Relaxed point defects in Ru2FeSi (Fm-3m)

Each is one defect in a periodic cell, named by the atoms that it adds and removes. Nearby atoms may have rearranged, and its site needn't be the most stable one. Unless it was free, the lattice is the bulk crystal's, which may come from another functional.

One Ru vacancy (Fe16Ru31Si16, net moment 63.3 μB), relaxed in r2SCAN+rVV10:
63
Lattice="-5.8586 5.8586 -5.8586 5.8586 5.8586 -5.8586 5.8586 -5.8586 -5.8586" pbc="T T T"
Ru 4.402 4.402 -16.111
Si 2.934 2.934 -14.645
Fe 5.851 2.929 -14.639
Fe 2.929 5.851 -14.639
Ru 4.386 1.464 -13.174
Ru 1.464 4.386 -13.174
Ru 4.373 4.373 -13.16
Si 2.929 0.001 -11.717
Si 0.001 2.929 -11.717
Si 5.857 2.934 -11.722
Si 2.934 5.857 -11.722
Fe 5.851 5.851 -11.716
Fe 0.089 0.089 -11.628
Fe 2.84 2.84 -11.628
Ru 4.386 -1.457 -10.253
Ru 4.401 1.465 -10.252
Ru 7.323 1.465 -10.252
Ru 10.246 1.465 -10.252
Ru -1.457 4.386 -10.253
Ru 1.465 4.401 -10.252
Ru 4.386 4.386 -10.252
Ru 1.465 7.323 -10.252
Ru 1.465 10.246 -10.252
Fe 2.84 0.089 -8.877
Fe 0.089 2.84 -8.877
Si 2.934 -2.928 -8.783
Fe 5.851 -2.922 -8.789
Si 0.001 0.001 -8.788
Si 5.857 -0.005 -8.783
Si -2.928 2.934 -8.783
Si 2.929 2.929 -8.788
Fe 5.859 2.937 -8.78
Fe -2.922 5.851 -8.789
Si -0.005 5.857 -8.783
Fe 2.937 5.859 -8.78
Si 5.854 5.854 -8.787
Ru 4.402 -4.394 -7.315
Ru 1.464 -1.457 -7.331
Ru 4.373 -1.443 -7.345
Ru -1.457 1.464 -7.331
Ru 1.465 1.465 -7.317
Ru 4.386 1.465 -7.331
Ru 7.323 1.465 -7.323
Ru -4.394 4.402 -7.315
Ru -1.443 4.373 -7.345
Ru 1.465 4.386 -7.331
Ru 4.415 4.415 -7.302
Ru 1.465 7.323 -7.323
Fe 2.929 -2.922 -5.866
Si 2.934 -0.005 -5.86
Fe 5.851 0.001 -5.866
Fe -2.922 2.929 -5.866
Si -0.005 2.934 -5.86
Fe 2.937 2.937 -5.858
Si 5.854 2.93 -5.864
Fe 0.001 5.851 -5.866
Si 2.93 5.854 -5.864
Ru 1.465 -1.465 -4.394
Ru -1.465 1.465 -4.394
Ru 1.465 1.465 -4.394
Ru 4.394 1.465 -4.394
Ru 1.465 4.394 -4.394
Ru 1.465 1.465 -1.471
